Relaxed crystal structures

BaRuI6 (P-31m), relaxed in r2SCAN:
{"group": "P-31m", "cell": {"a": 7.357, "c": 8.209}, "sites": [["Ba", "1a", 0, 0, 0], ["Ru", "1b", 0, 0, 0.5], ["I", "6k", 0.3076, 0, 0.3136]]}

BaRuI6 (P-1), relaxed in r2SCAN:
{"group": "P-1", "cell": {"a": 6.698, "b": 6.857, "c": 7.519, "alpha": 102, "beta": 111.94, "gamma": 95.06}, "sites": [["Ba", "1a", 0, 0, 0], ["Ru", "1g", 0, 0.5, 0.5], ["I", "2i", 0.1877, 0.5947, 0.2638], ["I", "2i", 0.2159, 0.1902, 0.532], ["I", "2i", 0.3484, 0.7418, 0.8294]]}

BaPtI6 (R-3), no spin, relaxed in r2SCAN:
{"group": "R-3", "cell": {"a": 11.424, "c": 8.664}, "sites": [["Ba", "3a", 0, 0, 0], ["Pt", "3b", 0, 0, 0.5], ["I", "18f", 0.0638, 0.2165, 0.6816]]}

BaRuI6 (P-1), relaxed in r2SCAN:
{"group": "P-1", "cell": {"a": 12.723, "b": 9.16, "c": 31.191, "alpha": 80.98, "beta": 100.16, "gamma": 128.83}, "sites": [["Ru", "2i", 0.8584, 0.7908, 0.3957], ["Ru", "2i", 0.0791, 0.7897, 0.3969], ["Ru", "2i", 0.3572, 0.787, 0.3975], ["Ru", "2i", 0.5774, 0.7868, 0.3969], ["I", "2i", 0.1114, 0.1029, 0.3987], ["I", "2i", 0.6105, 0.099, 0.4002], ["I", "2i", 0.912, 0.6087, 0.4586], ["I", "2i", 0.4127, 0.6045, 0.4596], ["I", "2i", 0.8854, 0.6611, 0.3313], ["I", "2i", 0.3748, 0.6463, 0.3337], ["I", "2i", 0.0837, 0.4957, 0.3953], ["I", "2i", 0.5854, 0.4965, 0.3932], ["I", "2i", 0.2996, 0.9105, 0.4578], ["I", "2i", 0.7998, 0.9104, 0.4566], ["I", "2i", 0.2741, 0.9631, 0.3401], ["I", "2i", 0.7682, 0.9609, 0.3391], ["I", "2i", 0.0742, -0.0026, 0.0367], ["I", "2i", 0.5929, 0.5307, 0.0354], ["I", "2i", 0.2951, 0.7729, 0.0196], ["I", "2i", 0.8877, 0.2714, 0.0495], ["I", "2i", 0.2447, -0.0326, 0.1351], ["I", "2i", 0.8166, 0.6055, 0.1244], ["I", "2i", 0.5001, 0.8122, 0.1125], ["I", "2i", 0.1012, 0.3063, 0.1399], ["Ba", "2i", 0.0467, -0.0808, 0.208], ["Ba", "2i", 0.5088, 0.4353, 0.1525], ["Ba", "2i", 0.3345, 0.7099, 0.2032], ["Ba", "2i", 0.8034, 0.2172, 0.1576], ["I", "2i", 0.7469, 0.8259, 0.2193], ["I", "2i", 0.3491, 0.3444, 0.2454], ["I", "2i", 0.0351, 0.5273, 0.2428], ["I", "2i", 0.593, 0.1701, 0.2267]]}

RuI3 (P-62m), relaxed in r2SCAN:
{"group": "P-62m", "cell": {"a": 7.283, "c": 6.277}, "sites": [["Ru", "2e", 0, 0, 0.2214], ["I", "3f", 0.3089, 0, 0], ["I", "3g", 0.7096, 0, 0.5]]}

BaRuI6 (P-1), relaxed in r2SCAN:
{"group": "P-1", "cell": {"a": 8.284, "b": 6.178, "c": 56.065, "alpha": 86.78, "beta": 90.36, "gamma": 91.65}, "sites": [["Ba", "2i", 0.2508, 0.2369, 0.0257], ["Ba", "2i", 0.7524, 0.7112, 0.0761], ["Ba", "2i", 0.2541, 0.1849, 0.1284], ["Ba", "2i", 0.7569, 0.6602, 0.1764], ["I", "2i", 0.0075, 0.7346, 0.0254], ["I", "2i", 0.4942, 0.7396, 0.0254], ["I", "2i", 0.9961, 0.2129, 0.0767], ["I", "2i", 0.5085, 0.209, 0.0767], ["I", "2i", 0.0132, 0.6826, 0.127], ["I", "2i", 0.4963, 0.6882, 0.1271], ["I", "2i", 0.001, 0.1774, 0.1793], ["I", "2i", 0.5101, 0.1392, 0.1792], ["I", "2i", 0.4887, 0.477, 0.2219], ["I", "2i", 0.5069, 0.8013, 0.2537], ["I", "2i", 0.0239, 0.7975, 0.2225], ["I", "2i", 0.011, 0.4452, 0.2548], ["Ru", "2i", 0.7549, 0.1111, 0.3366], ["Ru", "2i", 0.7545, 0.5568, 0.3363], ["I", "2i", 0.0277, 0.3448, 0.3354], ["I", "2i", 0.625, 0.3128, 0.372], ["I", "2i", 0.6107, 0.3412, 0.3021], ["I", "2i", 0.4977, 0.8231, 0.337], ["I", "2i", 0.8886, 0.8203, 0.3691], ["I", "2i", 0.8801, 0.8585, 0.3035], ["Ru", "2i", 0.2389, 0.998, 0.4455], ["Ru", "2i", 0.2389, 0.5528, 0.4455], ["I", "2i", 0.4961, 0.2854, 0.4455], ["I", "2i", 0.1111, 0.2538, 0.4784], ["I", "2i", 0.1094, 0.2873, 0.4125], ["I", "2i", 0.9658, 0.7648, 0.4454], ["I", "2i", 0.3754, 0.7626, 0.4806], ["I", "2i", 0.3736, 0.7985, 0.4104]]}

BaRuI6 (P-1), relaxed in r2SCAN:
{"group": "P-1", "cell": {"a": 12.322, "b": 8.922, "c": 9.639, "alpha": 58.97, "beta": 88.4, "gamma": 53.78}, "sites": [["Ru", "2i", 0.147, 0.0416, -0.0347], ["I", "2i", 0.8552, 0.3052, 0.8012], ["I", "2i", 0.1239, 0.402, 0.7155], ["I", "2i", 0.4404, 0.7756, 0.1454], ["I", "2i", 0.0915, 0.1631, 0.1798], ["I", "2i", 0.2127, 0.8752, 0.7772], ["Ba", "2i", 0.3001, 0.317, 0.0562], ["I", "2i", 0.5901, 0.0411, 0.4171]]}

BaRuI6 (P-1), relaxed in r2SCAN:
{"group": "P-1", "cell": {"a": 9.926, "b": 6.192, "c": 50.09, "alpha": 90.96, "beta": 86.26, "gamma": 90.1}, "sites": [["Ba", "2i", 0.3931, 0.2566, 0.0476], ["Ba", "2i", 0.8916, 0.7566, 0.0473], ["Ba", "2i", 0.6835, 0.2697, 0.1424], ["Ba", "2i", 0.1771, 0.7697, 0.1416], ["I", "2i", 0.0658, 0.2535, 0.0239], ["I", "2i", 0.5634, 0.7535, 0.024], ["I", "2i", 0.7221, 0.2597, 0.0707], ["I", "2i", 0.2192, 0.7597, 0.0708], ["I", "2i", 0.3529, 0.2668, 0.119], ["I", "2i", 0.8465, 0.7667, 0.119], ["I", "2i", 0.0121, 0.2731, 0.1663], ["I", "2i", 0.5122, 0.7731, 0.1666], ["I", "2i", 0.7395, 0.2803, 0.2117], ["I", "2i", 0.2608, 0.78, 0.2091], ["I", "2i", 0.4982, 0.2853, 0.2435], ["I", "2i", 0.0291, 0.7851, 0.243], ["Ru", "2i", 0.3115, 0.0739, 0.328], ["Ru", "2i", 0.3112, 0.5196, 0.328], ["I", "2i", 0.5384, 0.2983, 0.3293], ["I", "2i", 0.1802, 0.3014, 0.3668], ["I", "2i", 0.2189, 0.2909, 0.288], ["I", "2i", 0.0973, 0.7963, 0.3274], ["I", "2i", 0.3996, 0.8017, 0.3656], ["I", "2i", 0.4354, 0.7923, 0.2922], ["Ru", "2i", 0.7724, -0.0404, 0.4429], ["Ru", "2i", 0.7728, 0.4047, 0.4429], ["I", "2i", 0.9999, 0.1818, 0.443], ["I", "2i", 0.6468, 0.1878, 0.4821], ["I", "2i", 0.6729, 0.1764, 0.4037], ["I", "2i", 0.5587, 0.6811, 0.4427], ["I", "2i", 0.867, 0.6873, 0.4798], ["I", "2i", 0.8918, 0.6781, 0.4059]]}

BaRhI6 (P-1), no spin, relaxed in r2SCAN:
{"group": "P-1", "cell": {"a": 12.056, "b": 8.995, "c": 9.934, "alpha": 58.78, "beta": 89.25, "gamma": 54.18}, "sites": [["Rh", "2i", 0.1511, 0.0315, -0.0271], ["I", "2i", 0.8533, 0.3044, 0.8039], ["I", "2i", 0.1244, 0.3953, 0.726], ["I", "2i", 0.446, 0.7675, 0.1533], ["I", "2i", 0.0961, 0.158, 0.1759], ["I", "2i", 0.2169, 0.8759, 0.7871], ["Ba", "2i", 0.2964, 0.3293, 0.0494], ["I", "2i", 0.5934, 0.03, 0.4184]]}

BaRhI6 (P-1), no spin, relaxed in r2SCAN:
{"group": "P-1", "cell": {"a": 8.287, "b": 6.658, "c": 53.622, "alpha": 88.59, "beta": 90.85, "gamma": 91.55}, "sites": [["Ba", "2i", 0.2382, 0.2917, 0.0255], ["Ba", "2i", 0.8032, 0.8102, 0.0775], ["Ba", "2i", 0.2527, 0.306, 0.1265], ["Ba", "2i", 0.8266, 0.7614, 0.1795], ["I", "2i", 0.0659, 0.7787, 0.0244], ["I", "2i", 0.5599, 0.6532, 0.03], ["I", "2i", 0.9649, 0.3072, 0.0764], ["I", "2i", 0.4562, 0.114, 0.077], ["I", "2i", 0.094, 0.799, 0.1275], ["I", "2i", 0.6057, 0.5971, 0.1277], ["I", "2i", 0.0083, 0.2734, 0.1801], ["I", "2i", 0.4879, 0.0636, 0.1716], ["I", "2i", 0.5384, 0.4132, 0.2064], ["I", "2i", 0.6243, 0.7503, 0.2368], ["I", "2i", 0.117, 0.927, 0.2248], ["I", "2i", 0.1369, 0.605, 0.2573], ["Rh", "2i", 0.7399, 0.1708, 0.3337], ["Rh", "2i", 0.7404, 0.6707, 0.3334], ["I", "2i", -0.0058, 0.4294, 0.333], ["I", "2i", 0.6191, 0.4124, 0.3679], ["I", "2i", 0.6082, 0.42, 0.3], ["I", "2i", 0.4871, 0.912, 0.3337], ["I", "2i", 0.8716, 0.9165, 0.3675], ["I", "2i", 0.863, 0.9355, 0.2997], ["Rh", "2i", 0.2465, 1.0581, 0.4445], ["Rh", "2i", 0.2465, 0.5581, 0.4445], ["I", "2i", 0.5, 0.3166, 0.4451], ["I", "2i", 0.1198, 0.2972, 0.4783], ["I", "2i", 0.1202, 0.3109, 0.4102], ["I", "2i", 0.9931, 0.7996, 0.444], ["I", "2i", 0.3727, 0.8054, 0.4788], ["I", "2i", 0.3732, 0.8191, 0.4108]]}

BaRuI6 (P-1), relaxed in r2SCAN:
{"group": "P-1", "cell": {"a": 8.349, "b": 6.265, "c": 55.1, "alpha": 86.34, "beta": 90.25, "gamma": 92.07}, "sites": [["Ba", "2i", 0.2474, 0.2413, 0.0257], ["Ba", "2i", 0.7531, 0.7151, 0.077], ["Ba", "2i", 0.2343, 0.2384, 0.1276], ["Ba", "2i", 0.7974, 0.7075, 0.1819], ["I", "2i", 0.0165, 0.7403, 0.0256], ["I", "2i", 0.5003, 0.7318, 0.0257], ["I", "2i", 0.9743, 0.2303, 0.0763], ["I", "2i", 0.4878, 0.1782, 0.0779], ["I", "2i", 0.0442, 0.7278, 0.1275], ["I", "2i", 0.5533, 0.6064, 0.1312], ["I", "2i", -0.0094, 0.2144, 0.1815], ["I", "2i", 0.4574, 0.0217, 0.1761], ["I", "2i", 0.5073, 0.3683, 0.211], ["I", "2i", 0.6044, 0.7157, 0.2402], ["I", "2i", 0.1002, 0.8225, 0.226], ["I", "2i", 0.1062, 0.4847, 0.2599], ["Ru", "2i", 0.7595, 0.1045, 0.3344], ["Ru", "2i", 0.76, 0.5477, 0.334], ["I", "2i", 0.0291, 0.339, 0.3312], ["I", "2i", 0.6406, 0.3026, 0.371], ["I", "2i", 0.6109, 0.3339, 0.3001], ["I", "2i", 0.5071, 0.8116, 0.3363], ["I", "2i", 0.9004, 0.813, 0.3663], ["I", "2i", 0.8723, 0.8546, 0.3], ["Ru", "2i", 0.2393, -0.0015, 0.4448], ["Ru", "2i", 0.2393, 0.5557, 0.4447], ["I", "2i", 0.4926, 0.2893, 0.4448], ["I", "2i", 0.1128, 0.2525, 0.478], ["I", "2i", 0.1122, 0.2897, 0.4114], ["I", "2i", 0.9694, 0.7641, 0.4447], ["I", "2i", 0.3734, 0.7634, 0.4804], ["I", "2i", 0.3731, 0.8036, 0.4092]]}

BaRuI6 (P-1), relaxed in r2SCAN+rVV10:
{"group": "P-1", "cell": {"a": 12.303, "b": 8.848, "c": 9.323, "alpha": 58.3, "beta": 87.96, "gamma": 53.05}, "sites": [["Ru", "2i", 0.1481, 0.0382, -0.0335], ["I", "2i", 0.8523, 0.3156, 0.7913], ["I", "2i", 0.1253, 0.4043, 0.7076], ["I", "2i", 0.4463, 0.7576, 0.1583], ["I", "2i", 0.0922, 0.156, 0.1902], ["I", "2i", 0.2096, 0.8746, 0.7709], ["Ba", "2i", 0.3023, 0.306, 0.0634], ["I", "2i", 0.5916, 0.0459, 0.4204]]}

BaRuI6 (Pmma), relaxed in r2SCAN:
{"group": "Pmma", "cell": {"a": 6.398, "b": 13.019, "c": 25.754}, "sites": [["Ba", "2e", 0.25, 0, 0.3716], ["Ba", "4k", 0.25, 0.2895, 0.5872], ["Ru", "2a", 0, 0, 0], ["Ru", "4j", 0.0299, 0.5, 0.1367], ["I", "2d", 0, 0.5, 0.5], ["I", "2e", 0.25, 0, 0.0839], ["I", "2e", 0.25, 0, 0.576], ["I", "2f", 0.25, 0.5, 0.2237], ["I", "2f", 0.25, 0.5, 0.6635], ["I", "2f", 0.25, 0.5, 0.9447], ["I", "4k", 0.25, 0.1438, 0.9578], ["I", "4k", 0.25, 0.2204, 0.4494], ["I", "4k", 0.25, 0.3502, 0.0938], ["I", "4k", 0.25, 0.362, 0.8233], ["I", "8l", 0.0005, 0.1894, 0.7055]]}
